Relaxed crystal structures

CuSi2O5 (Pmma), relaxed in r2SCAN+U:
{"group": "Pmma", "cell": {"a": 14.008, "b": 2.829, "c": 4.921}, "sites": [["Cu", "2a", 0, 0, 0], ["Si", "4j", 0.1405, 0.5, 0.4352], ["O", "4j", 0.0663, 0.5, 0.1866], ["O", "2f", 0.25, 0.5, 0.3297], ["O", "4i", 0.1254, 0, 0.6051]]}

CuMg3O4 (Cmmm), relaxed in r2SCAN+U:
{"group": "Cmmm", "cell": {"a": 8.862, "b": 5.82, "c": 2.919}, "sites": [["Cu", "2a", 0, 0, 0], ["Mg", "2b", 0.5, 0, 0], ["Mg", "4f", 0.25, 0.25, 0.5], ["O", "4g", 0.2691, 0, 0], ["O", "4j", 0, 0.2391, 0.5]]}

CuSiO3 (P21/c), relaxed in r2SCAN+U:
{"group": "P2_1/n", "cell": {"a": 5.307, "b": 9.294, "c": 10.175, "beta": 117.58}, "sites": [["Cu", "4e", 0.1326, 1.0036, -0.101], ["Cu", "4e", 0.5146, 0.0093, 0.2517], ["Si", "4e", -0.0585, 0.2097, 0.3845], ["Si", "4e", -0.3983, 0.203, 0.5627], ["O", "4e", 0.135, 0.1211, 0.0716], ["O", "4e", 0.249, 0.3549, 0.9607], ["O", "4e", 0.2678, 0.1589, 0.4722], ["O", "4e", 0.281, 0.3675, 0.7241], ["O", "4e", 0.9212, 0.3824, 0.3842], ["O", "4e", 0.7311, 0.1195, 0.7182]]}
